Relaxed structures from a DFT study of these cases:
- a Si dangling bond (backed by two O and one Ge) with added Cl near the interface of SiO2 on Ge(001)
- a Si dangling bond (backed by two O and one Ge) near the interface of SiO2 on Ge(001)

They can include metastable forms and reference structures, such as a clean host or a free molecule. Learned potentials proposed many of the starting structures, and made any amorphous part.

A periodic cell (Ge96H3O71Si30, charge -1), relaxed in HSE06:
200
Lattice="11.3532 0 0 0 11.3532 0 -0.0758 -0.4005 28.642" pbc="T T T"
O 0.024 5.682 0.412
O 5.606 11.275 0.408
Ge 9.806 10.107 0.469
Ge 7.011 6.931 0.769
Ge 10.276 4.397 0.903
Ge 6.701 1.128 1.093
Ge 2.01 1.858 1.12
Ge 3.651 3.707 1.088
Ge 4.517 10.064 1.07
Ge 1.127 6.831 1.179
Ge 11.132 8.624 2.135
Ge 8.433 5.495 2.171
Ge 8.473 11.252 2.248
Ge 0.05 2.744 2.308
Ge 5.693 8.356 2.313
Ge 5.463 2.738 2.405
Ge 2.708 5.498 2.449
Ge 2.849 11.293 2.39
Ge 9.836 7.041 3.59
Ge 9.88 1.332 3.662
Ge 7.034 4.132 3.677
Ge 4.213 6.964 3.712
Ge 1.319 9.827 3.652
Ge 7.107 9.812 3.726
Ge 4.214 1.276 3.902
Ge 1.32 4.13 3.89
Ge 8.466 2.736 5.105
Ge 5.644 5.559 5.125
Ge 11.216 5.627 5.125
Ge 2.758 8.41 5.083
Ge 8.479 8.378 5.134
Ge 11.293 11.256 5.098
Ge 5.664 11.184 5.193
Ge 2.766 2.704 5.252
Ge 1.343 7 6.538
Ge 9.894 9.816 6.538
Ge 1.321 1.285 6.594
Ge 7.074 1.3 6.557
Ge 4.223 4.151 6.577
Ge 9.835 4.185 6.551
Ge 7.038 6.983 6.553
Ge 4.171 9.793 6.556
Ge 5.635 2.711 7.978
Ge 11.266 2.752 7.952
Ge 2.77 5.569 7.957
Ge 8.433 5.574 7.992
Ge 5.599 8.379 7.954
Ge 11.296 8.411 7.984
Ge 2.756 11.218 7.978
Ge 8.473 11.225 7.966
Ge 4.191 1.283 9.382
Ge 9.875 1.319 9.365
Ge 1.356 4.138 9.384
Ge 7.037 4.139 9.407
Ge 4.193 6.973 9.384
Ge 9.862 6.986 9.408
Ge 1.345 9.827 9.42
Ge 7.015 9.804 9.363
Ge 5.601 -0.147 10.797
Ge 11.273 -0.07 10.806
Ge 2.768 2.695 10.802
Ge 8.457 2.698 10.795
Ge 5.599 5.547 10.806
Ge 11.295 5.553 10.809
Ge 2.789 8.402 10.791
Ge 8.421 8.415 10.81
Ge 7.041 1.259 12.194
Ge 4.202 4.099 12.211
Ge 9.89 4.089 12.214
Ge 1.377 6.998 12.191
Ge 6.996 6.986 12.23
Ge 4.179 9.807 12.249
Ge 9.813 9.894 12.197
Ge 1.348 1.3 12.268
Ge 11.291 8.502 13.505
Ge 5.638 2.648 13.603
Ge 2.789 5.538 13.584
Ge 8.44 5.518 13.558
Ge 2.737 -0.157 13.689
Ge 8.397 -0.108 13.712
Ge 11.281 2.696 13.715
Ge 5.56 8.38 13.691
Ge 9.918 6.993 14.807
Ge 7.064 4.073 14.988
Ge 4.181 1.275 15.053
Ge 1.332 4.221 15.062
Ge 4.123 6.956 15.096
Ge 1.323 9.767 15.125
Ge 6.96 9.785 15.136
Ge 9.839 1.284 15.171
Ge 0.368 6.18 16.206
Ge 3.035 3.014 16.304
Ge 5.467 5.308 16.32
Ge 8.686 8.464 16.259
Ge 8.773 3.079 16.427
Ge 2.222 7.854 16.352
Ge 5.534 -0.12 16.538
Ge 10.995 10.922 16.527
H 9.85 4.154 16.582
O 9.91 9.576 16.832
O 4.207 4.205 16.892
O 6.665 0.957 17.364
O 6.455 5.698 17.748
O 2.414 2.335 17.829
O 10.863 6.048 17.766
O 8.266 7.644 17.753
H 2.52 8.173 17.815
O 4.608 10.442 17.85
O 8.342 2.734 18.118
O 5.715 8.107 18.131
O 11.266 -0.013 18.235
Si 6.935 7.079 18.443
Si 7.042 1.916 18.61
O 1.28 4.523 18.73
Si 5.175 9.387 18.947
O 5.833 2.905 18.975
Si 2.195 3.263 19.127
Si 0.147 5.579 19.169
O 8.952 10.554 19.393
Si 10.554 10.723 19.558
O 3.552 3.883 19.703
O 6.401 10.002 19.772
O 0.807 6.86 19.905
O 11.09 9.241 19.897
O 7.304 1.094 19.966
O 7.264 6.99 20.043
O 4.056 8.87 19.971
Si 5.071 3.695 20.134
O 10.407 4.866 20.099
Si 7.634 10.899 20.247
O 1.549 2.418 20.341
O 5.621 5.169 20.384
O 10.859 0.347 20.808
Si 0.51 8.178 20.793
Si 6.881 5.826 21.114
O 9.564 2.6 21.219
O 8.078 4.759 21.232
Si 9.581 4.213 21.314
O 1.877 8.87 21.314
Si 3.414 8.388 21.366
O 3.381 6.763 21.492
O 5.149 2.975 21.58
O 7.849 10.657 21.818
Si 10.447 1.432 21.923
Si 1.608 2.899 21.891
O 1.673 4.543 21.851
O 11.077 7.688 22.123
Si 2.67 5.684 22.483
O 0.37 2.159 22.593
O 6.445 6.28 22.607
O 4.209 9.083 22.586
O 2.896 2.41 22.711
O 10.299 4.593 22.714
Si 4.257 3.257 22.903
O 9.662 0.672 23.113
Si 8.173 0.064 23.21
O 3.863 4.813 23.156
O 7.172 1.309 23.438
O 1.776 6.577 23.491
O 4.868 0.135 23.589
Si 0.371 7.399 23.589
Si 4.358 9.994 23.92
O 8.326 5.352 24.113
Si 7.048 6.309 24.122
O 5.074 2.71 24.156
Si 9.906 5.136 24.181
Si 5.79 1.272 24.268
O 0.625 8.828 24.275
O 10.697 6.513 24.444
O 7.498 7.825 24.354
O 7.947 10.374 24.411
O 2.903 10.161 24.576
O 5.48 9.366 24.901
Si 7.084 9.189 25.108
Si 1.64 9.504 25.321
O 10.206 4.108 25.393
O 6.143 5.766 25.37
O 6.07 1.037 25.846
O 8.286 2.442 26.103
O 0.848 10.619 26.189
O 2.225 8.34 26.275
Si 9.199 3.691 26.595
O 7.489 9.064 26.658
Si 6.855 2.092 26.795
O 6.003 3.489 26.833
Si 6.545 5.021 26.778
O 8.172 4.927 26.903
Si 8.826 8.238 27.282
Si 0.831 10.903 27.79
Si 2.444 8.383 27.869
O 9.945 3.275 27.952
O 1.708 0.876 28.083
O 5.981 5.806 28.079
O 3.947 8.827 28.232
O 7.161 1.538 28.259
H 3.94 3.653 28.293
O 10.762 -0.27 28.516
O 2.07 6.951 28.468
O 1.472 9.554 28.476
O 8.188 7.398 28.566

A periodic cell (ClGe96H3O71Si30), relaxed in r2SCAN:
201
Lattice="11.3532 0 0 0 11.3532 0 -0.0758 -0.4005 28.642" pbc="T T T"
O 7.95 7.966 0.068
O 11.336 5.677 0.39
O 5.672 11.176 0.417
Ge 9.787 10.203 0.728
Ge 6.839 6.841 0.843
Ge 10.25 4.375 0.898
Ge 6.666 1.135 1.074
Ge 1.967 1.853 1.105
Ge 3.599 3.715 1.061
Ge 4.488 10.041 1.074
Ge 1.102 6.812 1.157
Ge 8.403 5.471 2.162
Ge 11.134 8.6 2.167
Ge 0.025 2.743 2.319
Ge 8.405 -0.01 2.352
Ge 5.418 2.749 2.373
Ge 5.587 8.319 2.365
Ge 2.834 11.307 2.378
Ge 2.666 5.487 2.455
Ge 9.787 7.034 3.593
Ge 9.88 1.364 3.722
Ge 6.998 4.121 3.672
Ge 7.064 9.777 3.733
Ge 1.306 9.852 3.659
Ge 4.14 6.941 3.765
Ge 4.197 1.281 3.894
Ge 1.292 4.121 3.9
Ge 8.428 2.747 5.131
Ge 5.614 5.545 5.139
Ge 11.193 5.63 5.125
Ge 2.706 8.409 5.111
Ge 11.281 11.258 5.128
Ge 8.453 8.373 5.15
Ge 5.644 11.188 5.192
Ge 2.752 2.702 5.258
Ge 1.315 1.289 6.61
Ge 7.05 1.294 6.573
Ge 4.203 4.142 6.595
Ge 9.812 4.194 6.557
Ge 1.305 6.999 6.561
Ge 7.012 6.973 6.561
Ge 4.149 9.796 6.554
Ge 9.874 9.812 6.55
Ge 5.617 2.708 7.995
Ge 11.252 2.759 7.955
Ge 2.753 5.57 7.966
Ge 8.415 5.576 8.004
Ge 5.579 8.381 7.955
Ge 11.272 8.412 8.005
Ge 2.748 11.22 7.99
Ge 8.459 11.225 7.975
Ge 4.181 1.281 9.399
Ge 9.865 1.323 9.366
Ge 1.343 4.14 9.392
Ge 7.026 4.137 9.416
Ge 4.18 6.975 9.389
Ge 9.847 6.983 9.424
Ge 1.338 9.826 9.427
Ge 7.002 9.802 9.366
Ge 5.599 -0.148 10.804
Ge 11.271 -0.064 10.803
Ge 2.761 2.7 10.811
Ge 8.454 2.701 10.801
Ge 5.592 5.552 10.81
Ge 11.289 5.555 10.819
Ge 2.784 8.404 10.8
Ge 8.408 8.415 10.817
Ge 7.041 1.261 12.196
Ge 4.2 4.106 12.216
Ge 9.887 4.09 12.221
Ge 1.377 6.997 12.2
Ge 6.99 6.985 12.24
Ge 9.814 9.895 12.19
Ge 1.344 1.302 12.271
Ge 4.183 9.805 12.253
Ge 11.291 8.505 13.503
Ge 5.643 2.655 13.602
Ge 2.797 5.544 13.599
Ge 8.441 5.52 13.565
Ge 2.744 -0.154 13.681
Ge 8.406 -0.104 13.708
Ge 11.286 2.701 13.721
Ge 5.565 8.385 13.705
Ge 9.92 6.998 14.809
Ge 4.187 1.279 15.041
Ge 7.074 4.069 14.995
Ge 1.338 4.223 15.072
Ge 4.134 6.961 15.119
Ge 1.339 9.765 15.113
Ge 6.98 9.792 15.136
Ge 9.845 1.284 15.173
Ge 0.372 6.188 16.206
Ge 3.049 3.013 16.301
Ge 5.49 5.309 16.332
Ge 8.701 8.472 16.269
Ge 8.789 3.079 16.434
Ge 2.227 7.861 16.365
Ge 5.55 -0.108 16.517
Ge 11.021 10.924 16.51
H 9.864 4.154 16.589
O 9.957 9.558 16.842
O 4.213 4.216 16.901
O 6.669 0.987 17.343
O 2.457 2.319 17.832
O 6.497 5.672 17.763
O 10.846 6.045 17.756
O 8.277 7.671 17.775
H 2.515 8.202 17.825
O 4.623 10.434 17.817
O 8.371 2.733 18.131
O 5.7 8.063 18.127
O -0.024 -0.004 18.213
Si 6.951 7.071 18.453
Si 7.045 1.936 18.602
O 1.267 4.494 18.702
O 5.853 2.956 18.949
Si 5.201 9.383 18.914
Si 2.216 3.263 19.119
Si 0.15 5.567 19.152
O 8.994 10.624 19.343
Si 10.6 10.727 19.527
O 3.561 3.923 19.693
O 6.47 9.977 19.691
O 11.094 9.221 19.845
O 0.847 6.844 19.865
O 7.271 1.1 19.959
O 4.091 8.927 19.974
Si 5.082 3.717 20.124
O 10.405 4.878 20.099
O 7.292 6.985 20.053
Si 7.663 10.909 20.2
O 1.581 2.417 20.339
O 5.62 5.187 20.435
Si 0.533 8.168 20.741
O 10.932 0.315 20.8
O 9.59 2.558 21.147
Si 6.904 5.833 21.137
O 8.072 4.725 21.245
Si 9.58 4.172 21.287
Si 3.434 8.395 21.34
O 1.892 8.869 21.28
O 3.426 6.765 21.414
O 5.162 2.941 21.546
O 1.692 4.558 21.842
O 7.878 10.639 21.771
Si 10.485 1.416 21.887
Si 1.628 2.908 21.888
O 11.104 7.665 22.074
Si 2.729 5.693 22.426
O 0.387 2.161 22.58
O 6.513 6.335 22.636
O 4.205 9.059 22.601
O 2.913 2.427 22.724
O 10.291 4.497 22.705
Si 4.291 3.255 22.878
O 9.688 0.664 23.08
O 3.927 4.825 23.099
Si 8.2 0.055 23.157
O 7.19 1.294 23.393
O 1.875 6.623 23.438
Si 0.436 7.382 23.522
O 4.871 0.129 23.558
Si 4.359 9.992 23.917
O 5.114 2.712 24.135
O 8.374 5.36 24.144
Si 5.81 1.261 24.226
Si 9.949 5.088 24.161
Si 7.083 6.299 24.164
O 0.642 8.812 24.237
O 10.808 6.43 24.358
O 7.983 10.357 24.362
O 7.53 7.796 24.532
O 2.914 10.163 24.603
O 5.501 9.383 24.905
Si 7.103 9.231 25.113
Si 1.634 9.486 25.306
O 10.227 4.103 25.417
O 6.15 5.699 25.371
O 6.095 0.997 25.805
O 8.294 2.431 26.079
O 0.814 10.578 26.19
O 2.209 8.316 26.268
Si 9.202 3.676 26.599
Cl 10.106 7.737 26.739
O 7.51 9.282 26.691
Si 6.872 2.044 26.769
Si 6.535 4.969 26.788
O 6.005 3.431 26.857
O 8.164 4.902 26.955
Si 8.552 8.611 27.724
Si 0.79 10.855 27.791
Si 2.429 8.361 27.86
O 9.942 3.226 27.957
O 1.645 0.848 28.078
O 5.916 5.758 28.07
O 7.197 1.448 28.221
O 3.935 8.817 28.219
H 3.89 3.671 28.271
O 10.717 -0.316 28.531
O 2.068 6.921 28.462
O 1.448 9.519 28.488

A periodic cell (ClGe96H3O71Si30), relaxed in HSE06:
201
Lattice="11.3532 0 0 0 11.3532 0 -0.0758 -0.4005 28.642" pbc="T T T"
O 7.918 8.005 0.068
O 11.324 5.688 0.405
O 5.663 11.179 0.433
Ge 9.801 10.2 0.727
Ge 6.844 6.851 0.84
Ge 10.251 4.381 0.903
Ge 6.662 1.134 1.073
Ge 1.966 1.853 1.108
Ge 3.601 3.711 1.065
Ge 4.489 10.039 1.083
Ge 1.103 6.813 1.151
Ge 8.406 5.479 2.161
Ge 11.141 8.6 2.17
Ge 8.406 -0.013 2.345
Ge 0.026 2.745 2.32
Ge 5.418 2.744 2.379
Ge 5.589 8.316 2.372
Ge 2.832 11.304 2.38
Ge 2.667 5.489 2.451
Ge 9.787 7.037 3.593
Ge 9.876 1.365 3.718
Ge 6.997 4.125 3.669
Ge 7.065 9.777 3.733
Ge 1.304 9.853 3.663
Ge 4.137 6.94 3.766
Ge 4.193 1.279 3.897
Ge 1.292 4.124 3.9
Ge 8.424 2.748 5.127
Ge 5.61 5.543 5.137
Ge 11.19 5.632 5.123
Ge 2.703 8.408 5.111
Ge 11.275 11.259 5.126
Ge 8.452 8.373 5.151
Ge 5.642 11.185 5.19
Ge 2.748 2.703 5.257
Ge 9.871 9.812 6.55
Ge 1.309 1.288 6.607
Ge 7.046 1.294 6.569
Ge 4.2 4.141 6.593
Ge 9.809 4.193 6.552
Ge 1.301 6.998 6.56
Ge 7.009 6.972 6.558
Ge 4.146 9.794 6.552
Ge 5.612 2.706 7.992
Ge 11.245 2.757 7.951
Ge 2.748 5.568 7.962
Ge 8.41 5.572 8
Ge 5.573 8.378 7.952
Ge 11.267 8.41 8.003
Ge 2.743 11.217 7.986
Ge 8.453 11.224 7.972
Ge 4.175 1.277 9.393
Ge 9.858 1.32 9.363
Ge 1.337 4.136 9.387
Ge 7.019 4.134 9.414
Ge 4.174 6.971 9.385
Ge 9.84 6.98 9.419
Ge 1.332 9.823 9.424
Ge 6.995 9.8 9.361
Ge 5.59 -0.152 10.801
Ge 11.263 -0.069 10.8
Ge 2.753 2.694 10.804
Ge 8.445 2.697 10.798
Ge 5.584 5.548 10.807
Ge 11.281 5.55 10.813
Ge 2.776 8.398 10.794
Ge 8.4 8.411 10.809
Ge 7.031 1.256 12.193
Ge 4.192 4.097 12.21
Ge 9.88 4.086 12.215
Ge 1.369 6.989 12.193
Ge 6.983 6.983 12.233
Ge 4.171 9.801 12.248
Ge 9.804 9.889 12.184
Ge 1.337 1.298 12.265
Ge 11.281 8.494 13.494
Ge 5.63 2.648 13.6
Ge 2.786 5.534 13.59
Ge 8.432 5.516 13.555
Ge 2.73 -0.162 13.677
Ge 8.396 -0.112 13.702
Ge 11.276 2.695 13.713
Ge 5.553 8.38 13.695
Ge 9.913 6.989 14.805
Ge 4.173 1.267 15.039
Ge 7.066 4.067 14.984
Ge 1.329 4.213 15.065
Ge 4.125 6.95 15.103
Ge 1.322 9.754 15.103
Ge 6.965 9.786 15.129
Ge 9.84 1.274 15.16
Ge 0.366 6.175 16.201
Ge 3.035 3.001 16.301
Ge 5.477 5.302 16.323
Ge 2.219 7.851 16.347
Ge 8.685 8.462 16.258
Ge 8.783 3.072 16.413
Ge 5.542 -0.111 16.52
Ge 11.004 10.91 16.501
H 9.862 4.146 16.558
O 9.914 9.571 16.825
O 4.211 4.197 16.863
O 6.649 0.995 17.338
O 8.256 7.64 17.746
O 2.449 2.327 17.838
O 6.457 5.673 17.763
O 10.861 6.032 17.758
H 2.513 8.191 17.806
O 4.628 10.431 17.823
O 8.362 2.731 18.104
O 5.698 8.069 18.136
O -0.03 -0.024 18.198
Si 6.936 7.061 18.447
Si 7.047 1.934 18.594
O 1.258 4.482 18.732
Si 5.204 9.385 18.923
O 5.865 2.949 18.97
Si 2.233 3.269 19.128
Si 0.154 5.571 19.161
O 9.005 10.601 19.356
Si 10.608 10.727 19.526
O 3.581 3.956 19.651
O 6.473 9.981 19.693
O 7.298 1.092 19.94
O 0.847 6.854 19.865
O 11.114 9.233 19.864
O 7.289 6.973 20.043
O 4.1 8.929 19.986
Si 5.081 3.716 20.129
O 10.409 4.901 20.116
Si 7.671 10.904 20.197
O 1.653 2.41 20.365
O 5.637 5.17 20.467
O 10.938 0.342 20.774
Si 0.547 8.172 20.751
Si 6.918 5.837 21.145
O 9.601 2.578 21.151
Si 9.593 4.188 21.302
O 8.09 4.741 21.264
O 1.905 8.868 21.287
O 3.438 6.773 21.441
Si 3.446 8.401 21.354
O 5.106 2.927 21.541
O 1.72 4.555 21.849
O 7.875 10.643 21.768
Si 10.493 1.427 21.875
Si 1.649 2.909 21.908
O 11.124 7.67 22.085
Si 2.743 5.695 22.444
O 0.392 2.166 22.57
O 6.534 6.352 22.64
O 4.213 9.074 22.608
O 10.302 4.504 22.721
O 2.901 2.436 22.794
Si 4.285 3.258 22.898
Si 8.211 0.055 23.15
O 9.697 0.663 23.058
O 3.938 4.83 23.118
O 7.203 1.289 23.397
O 1.879 6.614 23.453
Si 0.449 7.384 23.534
O 4.876 0.144 23.563
Si 4.371 10.007 23.921
O 5.143 2.722 24.131
Si 5.824 1.267 24.227
Si 9.957 5.097 24.173
O 8.386 5.375 24.153
Si 7.095 6.31 24.169
O 0.662 8.812 24.245
O 10.817 6.438 24.368
O 8.004 10.356 24.351
O 7.534 7.806 24.54
O 2.929 10.172 24.609
O 5.519 9.403 24.901
Si 7.118 9.243 25.11
Si 1.651 9.495 25.31
O 10.228 4.109 25.427
O 6.162 5.711 25.374
O 6.103 1.008 25.804
O 8.299 2.435 26.093
O 0.827 10.583 26.19
O 2.229 8.329 26.271
Si 9.204 3.681 26.606
O 7.533 9.307 26.683
Si 6.872 2.055 26.772
O 6.006 3.439 26.849
Si 6.54 4.973 26.787
Cl 10.092 7.716 26.757
O 8.164 4.902 26.957
Si 8.554 8.622 27.725
Si 0.8 10.86 27.789
Si 2.435 8.364 27.862
O 9.938 3.237 27.965
O 1.643 0.855 28.083
O 5.927 5.752 28.077
O 7.177 1.463 28.226
O 3.937 8.8 28.241
H 3.893 3.664 28.273
O 10.727 -0.326 28.527
O 2.053 6.928 28.453
O 1.463 9.529 28.485
